Relaxed structures: amorphous Zr56Bi27Ti12Ge5 oxide

A learned potential made each cell by melting and quenching, and DFT then relaxed it at 0 K.

A cell of the glass, with its volume free (Bi10Ge2O67Ti4Zr20), relaxed in r2SCAN+rVV10:
103
Lattice="11.3435 0 0 0 11.3435 0 0 0 11.3435" pbc="T T T"
O 4.207 4.715 0.104
Zr 2.131 4.901 0.064
O 5.783 1.383 0.223
Zr 2.602 8.936 0.327
O 2.875 11.133 0.337
O 8.347 2.565 0.468
O 7.063 10.362 0.549
Zr 6.017 5.443 0.659
O 2.185 6.909 0.701
O 6.359 7.478 0.941
O 10.58 7.008 1.002
O 8.459 5.145 1.578
O 8.991 8.901 1.606
O 4.294 9.266 1.56
O 10.484 2.991 1.731
Bi 11.005 0.858 1.765
Bi 4.559 0.123 1.906
O 6.133 3.776 1.894
O 8.629 0.509 2.044
O 1.399 4.86 2.023
O 1.583 8.95 2.185
Zr 0.854 6.94 2.272
Ti 7.884 10.219 2.264
Zr 9.147 6.94 2.528
Bi 8.146 3.144 2.608
O 4.955 6.075 2.63
Zr 5.402 8.095 2.79
O 6.144 10.24 3.1
O 0.834 1.82 3.35
Zr 0.157 3.864 3.426
O 10.742 5.786 3.364
O 7.359 7.818 3.41
O 4.162 2.534 3.513
O 10.619 8.206 3.521
O 3.092 0.043 3.561
Zr 5.158 4.259 3.611
Bi 2.142 9.512 4.199
O 1.638 7.035 4.258
O 8.461 10.13 4.263
O 9.69 3.668 4.472
O 6.948 4.2 4.519
O 4.144 8.535 4.473
Zr 2.54 1.831 4.552
O 1.72 3.856 4.729
O 8.88 6.587 4.943
Ti 8.062 8.543 5.094
Bi 6.649 0.019 5.306
O 4.217 4.86 5.339
Zr 10.88 7.353 5.288
Zr 2.396 5.748 5.629
Zr 8.509 4.682 5.805
O 6.549 9.216 5.855
O 1.787 0.588 6.023
O 0.645 8.857 6.151
O 3.849 2.161 6.316
O 0.465 5.818 6.339
O 9.447 8.653 6.301
Bi 10.474 10.755 6.34
O 8.341 0.5 6.562
Zr 4.509 8.948 6.609
O 4.86 11.004 6.617
O 3.156 7.228 6.949
Ti 4.249 3.84 7.008
O 7.325 3.475 7.151
O 9.799 3.91 7.251
O 2.63 4.433 7.347
Zr 3.173 0.532 7.525
O 7.959 6.1 7.5
O 5.191 5.495 7.595
O 10.549 1.172 7.709
O 2.901 9.848 7.651
Zr 8.707 2.089 7.879
O 5.367 8.216 8.148
Bi 0.302 4.665 8.242
Bi 1.156 8.645 8.313
O 10.91 10.156 8.4
O 5.067 3.296 8.614
O 10.719 6.715 8.628
Zr 6.684 4.738 8.719
Ge 8.986 6.638 8.82
Zr 4.002 6.655 8.815
O 1.473 0.715 8.987
O 7.454 1.293 9.209
Ti 10.932 0.665 9.474
O 3.838 1.139 9.456
O 2.319 5.803 9.558
O 9.93 2.416 9.7
O 8.371 8.031 9.69
O 8.7 5.173 9.831
O 5.879 6.357 9.97
O 3.837 8.2 10.241
Bi 6.162 8.567 10.346
Zr 4.807 2.762 10.547
Ge 2.314 1.073 10.565
O 6.525 3.967 10.593
O 0.976 9.324 10.568
O 0.237 4.424 10.723
O 9.67 11.178 10.68
Bi 10.095 8.905 10.992
Zr 7.729 0.809 11.1
Zr 9.705 3.911 11.147
O 0.553 1.192 11.169
O 2.755 2.722 11.162

A cell of the glass, with its volume free (Bi10Ge2O67Ti4Zr20), relaxed in r2SCAN+rVV10:
103
Lattice="11.2211 0 0 0 11.2211 0 0 0 11.2211" pbc="T T T"
O 2.838 5.247 0.128
O 4.651 8.771 0.1
O 7.127 9.068 0.06
O 8.876 3.043 0.335
Zr 3.059 7.378 0.313
Zr 6.748 2.06 0.376
Bi 3.065 1.338 0.54
O 6.718 4.229 0.549
O 0.891 6.77 0.529
Zr 10.864 1.998 0.671
O 10.629 11.016 0.664
Zr 4.641 4.552 0.805
O 0.085 4.112 0.899
Zr 0.077 9.127 0.888
O 7.727 0.328 1.022
Zr 5.67 10.327 0.98
O 9.16 5.593 1.224
O 3.596 10.368 1.698
O 5.254 1.121 1.834
O 3.506 3.089 1.837
O 1.288 1.595 1.913
O 10.157 7.875 2.052
Zr 11.195 5.892 2.171
Zr 8.722 3.712 2.313
O 9.816 1.892 2.501
O 7.248 2.417 2.514
Bi 7.994 7.395 2.492
O 3.05 7.697 2.459
O 5.064 5.256 2.568
O 0.934 9.619 2.737
O 6.689 9.793 2.797
O 1.8 5.242 2.899
Ti 2.806 9.426 2.99
Zr 8.184 0.458 3.094
O 9.419 10.171 3.345
Bi 2.098 2.994 3.379
O 7.695 5.294 3.371
Ge 5.087 1.561 3.557
O 10.172 4.538 3.57
O 0.337 6.955 3.966
O 3.435 1.382 4.095
Zr 10.73 8.894 4.164
O 4.142 9.989 4.24
O 6.329 0.583 4.428
O 5.558 3.069 4.432
Zr 5.753 5.279 4.383
Zr 2.298 6.54 4.379
O 5.981 7.321 4.366
O 9.02 7.463 4.403
Zr 6.005 9.287 4.666
O 2.128 8.633 4.84
O 8.707 1.556 4.915
O 3.759 5.051 4.973
Zr 9.073 5.44 5.126
Bi 10.758 1.959 5.187
O 11.066 10.366 5.57
O 7.331 4.687 5.795
O 7.464 9.624 5.942
Bi 6.854 2.301 6.003
O 10.193 3.817 6.133
O 1.627 5.709 6.125
Bi 2.946 10.236 6.087
O 4.815 9.18 6.693
O 9.939 6.208 6.809
O 1.684 2.992 6.883
Zr 3.313 4.403 6.975
O 10.798 1.286 7.218
O 4.261 6.24 7.235
O 5.838 0.667 7.405
Zr 0.298 4.923 7.36
Ti 10.614 10.515 7.354
O 4.875 3.262 7.543
O 2.457 8.757 7.556
O 10.802 8.649 7.671
Bi 6.748 10.009 7.85
Ti 4.078 7.762 8.02
O 8.945 10.732 8.062
Zr 1.186 1.777 8.584
Bi 9.097 2.703 8.593
O 2.186 4.773 8.649
Bi 9.405 7.22 8.649
O 0.824 10.741 8.593
O 3.116 1.228 8.818
Zr 5.029 1.783 8.939
O 11.17 3.579 8.916
O 5.703 7.966 8.922
O 0.161 6.397 9.085
Zr 1.149 8.619 9.087
O 8.899 4.821 9.295
O 2.881 7.398 9.484
O 7.158 2.169 9.59
O 10.182 1.383 9.936
O 10.351 8.788 10.282
Zr 1.109 4.86 10.429
Bi 8.985 10.678 10.444
O 5.566 0.354 10.588
O 1.423 2.45 10.584
O 7.511 6.649 10.551
Ge 6.07 7.747 10.644
O 4.781 2.816 10.804
Ti 8.178 5.032 10.947
O 1.779 9.112 11.036
O 4.987 6.42 11.22

A cell of the glass, with its volume free (Bi10GeO67Ti5Zr20), relaxed in r2SCAN+rVV10:
103
Lattice="11.2232 0 0 0 11.2232 0 0 0 11.2232" pbc="T T T"
O 9.988 0.063 0.079
O 1.402 2.049 0.084
O 6.329 9.959 0.293
O 5.798 7.247 0.392
Zr 1.312 4.399 0.694
O 3.894 0.375 0.802
Zr 7.633 8.151 0.78
O 7 1.115 1.015
O 9.662 8.561 1.039
O 2.456 6.137 1.25
O 3.085 3.601 1.442
O 9.063 4.426 1.383
Zr 11.211 9.723 1.435
Bi 9.987 2.427 1.477
O 6.091 3.851 1.557
O 0.093 5.853 1.628
Zr 2.548 1.632 1.793
Bi 4.514 5.327 1.893
Zr 5.498 10.728 1.982
O 0.902 0.331 2.151
O 1.502 8.532 2.229
O 0.463 3.315 2.411
O 7.829 6.743 2.397
O 7.295 9.33 2.56
Zr 6.46 2.327 2.773
Ti 1.403 6.79 2.786
O 4.387 9.326 2.812
O 4.452 1.64 2.905
Zr 9.579 5.822 2.879
O 8.458 2.379 3.131
O 10.594 9.912 3.438
O 10.909 7.233 3.586
O 6.365 0.277 3.652
O 2.098 1.908 3.879
O 4.298 4.362 3.927
O 3.13 7.027 3.858
Bi 8.406 10.909 3.873
O 1.442 5.27 4.105
Zr 0.688 0.206 4.235
Bi 6.969 7.72 4.227
Ti 3.299 8.903 4.167
O 9.894 4.458 4.434
O 10.546 1.733 4.473
Zr 0.642 3.424 4.614
O 2.357 10.4 4.612
O 6.421 2.743 4.728
Zr 4.001 2.491 4.792
O 8.8 6.696 4.854
Zr 8.562 2.797 5.127
Zr 10.316 8.473 5.071
O 8.273 9.231 5.193
Zr 3.233 5.42 5.282
O 1.19 8.173 5.606
O 4.378 8.884 5.614
O 2.377 3.566 5.685
O 10.827 10.389 5.857
O 8.527 1.032 6.1
O 5.469 6.498 6.076
O 1.106 1.092 6.319
O 7.866 4.256 6.392
O 4.234 1.452 6.519
O 4.567 4.088 6.489
O 10.326 3.22 6.575
Zr 9.57 5.424 6.593
O 10.348 7.384 6.838
Zr 10.428 1.101 7.038
O 0.546 5.274 6.987
O 2.944 6.672 6.984
Ti 1.057 7.098 7.063
Bi 1.589 10.363 7.185
Zr 6.296 5.098 7.324
Zr 4.568 7.859 7.335
Bi 6.134 0.26 7.449
O 8.007 6.462 7.63
Ti 4.025 2.806 7.851
O 5.165 9.657 8.148
O 10.988 10.806 8.39
O 2.47 3.286 8.502
O 1.113 8.117 8.546
O 5.593 3.644 8.607
Zr 0.467 3.969 8.717
O 5.664 6.585 8.681
O 10.988 2.056 8.845
O 9.886 5.12 8.812
O 2.288 0.262 9.035
O 7.605 0.613 9.033
O 4.87 1.155 9.036
Bi 9.243 7.575 9.045
O 3.612 7.693 9.753
O 1.391 5.334 10.026
Bi 3.959 10.603 10.034
Zr 0.542 0.536 10.115
O 8.1 9.104 10.094
O 7.814 3.547 10.268
Ge 4.932 6.594 10.275
Bi 1.621 7.52 10.586
Bi 5.804 2.961 10.705
Ti 9.077 4.707 10.657
Zr 7.976 11.062 10.74
O 10.759 3.79 10.835
O 4.551 4.978 10.81
O 8.454 6.464 10.76
O 1.171 9.936 10.979

A cell of the glass, with its volume free (Bi8Ge2O64Ti4Zr20), relaxed in r2SCAN+rVV10:
98
Lattice="11.014 0 0 0 11.014 0 0 0 11.014" pbc="T T T"
Zr 0.463 1.296 0.002
Zr 0.025 4.978 0.077
O 2.143 4.74 0.173
O 4.952 3.288 0.347
O 5.453 7.724 0.351
O 2.375 1.58 0.528
Ti 3.193 3.289 0.595
O 10.574 7.163 0.845
O 0.132 10.469 0.848
O 2.656 7.146 0.93
Zr 1.268 8.812 0.904
O 7.874 2.379 0.957
O 8.485 9.101 1.072
Bi 8.953 0.463 1.403
O 3.061 9.593 1.504
O 10.5 1.94 1.887
Zr 4.324 7.823 1.982
O 10.714 4.751 2.131
O 3.246 3.298 2.425
O 7.621 6.751 2.359
Bi 3.11 0.43 2.575
Bi 6.459 2.496 2.654
O 5.737 9.241 2.713
O 4.769 5.91 2.918
O 0.931 8.364 2.92
Zr 7.694 8.604 2.904
O 7.763 4.108 3.019
Zr 9.726 3.303 3.316
Zr 0.071 6.49 3.288
O 8.319 1.506 3.397
O 1.297 0.043 3.607
Zr 6.64 5.724 3.773
O 1.977 5.802 3.84
O 9.551 8.359 3.851
Zr 3.566 4.444 4.04
O 3.778 8.195 3.962
O 4.303 0.053 4.424
O 5.585 4.009 4.521
O 9.717 5.537 4.468
O 0.266 3.16 4.613
O 6.702 7.648 4.644
O 7.361 10.149 4.584
Zr 0.274 9.428 4.699
Zr 5.312 9.298 4.878
O 3.34 2.549 5.048
O 9.991 0.049 5.145
O 6.371 1.678 5.133
Ti 8.214 0.611 5.171
O 0.442 7.312 5.267
Zr 2.532 7.286 5.335
Bi 1.288 1.436 5.442
O 8.763 2.885 5.44
O 7.434 5.409 5.746
O 2.067 9.343 5.684
O 3.738 5.612 5.84
Bi 8.871 7.147 5.754
Ti 4.567 1.3 5.85
Zr 6.882 3.451 6.199
O 4.415 8.116 6.404
Bi 10.256 3.825 6.691
O 5.233 10.581 6.699
O 10.736 9.15 6.954
O 7.968 0.496 7.105
O 3.004 1.004 7.086
O 10.895 1.878 7.278
O 5.415 2.252 7.371
Zr 4.719 6.322 7.516
O 2.232 7.23 7.561
O 6.025 4.694 7.693
O 9.622 6.389 7.788
Bi 3.188 9.358 7.767
O 8.434 3.65 7.97
Bi 9.996 0.015 8.094
O 6.533 7.154 8.202
Zr 0.194 7.671 8.309
Zr 6.257 0.297 8.394
Zr 7.868 5.629 8.753
Ti 2.88 1.194 8.906
O 4.052 5.312 9.131
O 4.328 7.893 9.085
O 4.333 0.212 9.292
O 1.194 0.474 9.276
Zr 5.299 3.443 9.277
O 3.266 2.863 9.417
O 6.709 9.682 9.421
O 6.783 1.902 9.492
O 0.782 5.99 9.462
O 9.989 8.687 9.605
Ge 6.124 8.072 9.782
O 1.625 8.42 9.856
Zr 2.683 6.545 10.007
O 6.907 4.411 10.085
O 9.408 0.96 10.235
Zr 8.493 2.982 10.151
O 9.239 5.026 10.231
O 7.791 7.188 10.25
O 10.758 3.101 10.413
Ge 9.19 7.959 10.987

A cell of the glass, with its volume free (Bi10Ge2O65Ti4Zr19), relaxed in r2SCAN+rVV10:
100
Lattice="11.0713 0 0 0 11.0713 0 0 0 11.0713" pbc="T T T"
O 5.371 2.883 0.282
O 7.9 3.96 0.438
Zr 9.609 4.869 0.637
O 3.389 10.337 0.564
O 0.647 10.227 0.664
O 1.217 6.39 0.874
Zr 0.054 8.21 0.998
Zr 7.031 2.339 1.254
Ge 1.678 3.109 1.275
O 9.589 6.818 1.322
O 8.816 1.208 1.404
O 11.001 3.455 1.538
Bi 5.439 7.652 1.483
O 5.77 0.66 1.589
Ti 2.174 10.653 1.749
O 2.088 1.515 1.828
O 1.728 8.537 2.272
O 2.156 4.229 2.631
O 4.116 6.422 2.596
Zr 2.144 6.455 2.73
O 7.18 7.313 2.788
O 5.353 9.272 2.8
O 9.106 4.694 2.905
O 10.341 8.573 2.974
O 6.767 2.822 3.186
O 3.329 10.764 3.266
Bi 9.349 0.102 3.361
Zr 9.113 6.829 3.415
Zr 5.325 0.272 3.453
Zr 11.012 3.904 3.604
Bi 4.68 4.052 3.637
O 0.234 5.965 3.628
O 0.776 10.903 3.564
O 9.585 2.2 3.892
O 7.199 10.75 4.043
O 4.19 1.957 4.217
Zr 0.813 9.008 4.309
Zr 6.586 8.686 4.383
O 2.26 7.524 4.532
Zr 2.325 0.886 4.616
Zr 8.029 3.694 4.639
O 0.985 2.449 4.756
O 8.592 8.373 4.751
O 7.996 5.766 4.999
O 5.131 7.398 5.067
O 6.017 3.958 5.44
O 10.1 4.085 5.449
O 4.965 10.13 5.354
O 3.482 4.404 5.455
O 9.794 11.035 5.593
O 2.217 10.062 5.667
Zr 3.606 8.395 5.858
O 8.275 2.215 6.032
O 10.896 8.414 6.002
Zr 10.369 1.993 6.052
Bi 1.562 5.222 6.291
O 3.019 1.443 6.491
O 6.908 8.946 6.457
Zr 8.933 9.442 6.54
Zr 4.432 2.91 6.572
O 5.779 1.318 6.661
Bi 6.735 6.204 6.703
Ti 5.755 10.465 7.043
O 2.393 7.147 7.161
O 0.641 1.129 7.4
O 8.621 7.208 7.606
O 4.678 8.742 7.565
O 7.677 4.517 7.722
O 7.561 10.851 7.699
O 0.072 6.031 7.807
Ti 2.431 0.241 7.865
Bi 7.422 2.006 7.95
O 10.047 3.026 7.866
O 1.864 3.822 7.897
Zr 0.529 8.002 7.859
O 4.932 3.506 8.349
O 10.05 9.498 8.262
O 1.668 9.674 8.336
O 4.247 11.028 8.281
Zr 9.508 5.02 8.371
Zr 0.679 2.644 9.048
O 6.094 7.043 9.309
Ti 4.793 8.354 9.358
O 1.864 0.877 9.522
Bi 8.125 7.977 9.593
Zr 0.25 10.382 9.74
O 10.221 1.077 9.929
O 10.574 4.188 10.001
O 8.822 6.002 10.046
O 0.236 8.159 9.996
Bi 5.783 4.543 10.066
Bi 2.316 5.829 10.103
O 3.334 7.793 10.171
O 5.761 9.57 10.31
O 7.307 1.074 10.379
Bi 4.851 0.491 10.609
O 1.981 3.434 10.68
Ge 8.858 0.429 10.896
O 4.109 5.363 11.039
O 9.337 9.815 10.954

A cell of the glass, with its volume free (Bi10Ge2O67Ti4Zr20), relaxed in r2SCAN+rVV10:
103
Lattice="11.2299 0 0 0 11.2299 0 0 0 11.2299" pbc="T T T"
O 6.997 5.011 0.222
O 4.98 0.464 0.336
O 9.936 9.947 0.315
Zr 1.974 9.332 0.454
Zr 5.231 9.391 0.487
Ti 5.487 4.092 0.577
O 7.114 10.054 0.818
O 1.688 0.259 0.915
O 8.027 2.653 1.122
Zr 6.965 0.954 1.267
O 2.592 7.28 1.309
O 9.963 4.463 1.437
Bi 10.18 7.982 1.418
O 10.957 2.033 1.55
Zr 3.383 0.884 1.702
Zr 10.845 0.013 1.821
O 3.661 10 1.752
O 5.24 2.599 1.872
O 0.593 9.386 2.031
O 8.733 0.319 2.24
O 5.074 5.253 2.194
O 5.305 8.261 2.344
Bi 0.631 3.735 2.622
O 2.613 2.549 2.722
Bi 8.253 4.202 2.767
Zr 3.726 6.765 2.809
O 8.799 8.825 2.914
O 6.175 0 2.994
Bi 6.983 7.277 3.387
Zr 4.354 3.743 3.522
Ti 7.931 10.403 3.498
O 3.337 0.234 3.666
O 2.894 5.158 3.726
O 9.536 6.066 3.733
Zr 4.685 9.877 3.735
O 11.061 0.201 3.831
O 3.258 8.367 4.119
O 8.535 2.67 4.218
O 6.678 9.134 4.401
O 0.111 2.904 4.482
O 5.993 4.281 4.685
O 5.183 6.761 4.678
Bi 2.255 1.546 4.996
O 8.501 11.128 5.013
Zr 9.927 1.464 5.149
O 4.188 2.447 5.103
Ge 9.469 6.668 5.36
Bi 0.329 9.615 5.538
O 9.675 8.392 5.724
O 7.705 6.861 5.762
O 4.689 10.004 5.804
Bi 6.563 2.511 6.006
Zr 3.792 7.745 6.02
O 2.217 10.889 6.274
Zr 5.998 5.61 6.381
O 10.358 5.63 6.432
O 10.933 0.235 6.54
O 1.79 7.528 6.465
O 7.71 4.355 6.656
Bi 7.601 8.985 6.743
Bi 1.43 5.31 6.801
O 3.941 5.832 6.824
O 9.145 2.085 7.082
O 5.651 7.831 7.062
Ti 3.687 10.621 7.194
O 5.363 3.727 7.338
O 0.102 3.561 7.66
O 0.156 9.221 7.692
Zr 9.363 4.237 7.767
O 3.416 8.92 7.896
O 6.866 1.185 8.007
O 4.163 0.827 8.128
O 2.543 3.932 8.64
O 1.444 1.321 8.687
Ti 8.56 1.337 8.745
O 5.997 5.949 8.75
O 0.899 6.194 8.652
Zr 1.522 8.165 8.66
O 9.09 10.679 8.671
Zr 0.024 11.113 8.685
O 7.672 8.218 8.835
Zr 4.454 4.536 8.924
Ge 1.098 2.967 8.987
O 9.132 5.622 9.144
Zr 5.012 7.93 9.108
O 3.393 6.615 9.335
O 8.689 3.101 9.447
Zr 5.563 0.928 9.534
O 5.856 9.996 9.582
O 1.323 10.024 9.778
O 10.264 1.237 9.997
O 5.394 2.938 10.135
Zr 7.623 6.412 10.091
Zr 8.18 9.699 10.311
O 7.539 0.739 10.457
O 0.432 3.618 10.478
O 3.633 8.969 10.513
O 0.89 7.786 10.676
Bi 1.902 5.836 10.778
O 5.901 7.632 10.881
O 4.033 4.791 11.029
Zr 9.816 2.923 11.195
O 8.554 7.788 11.222
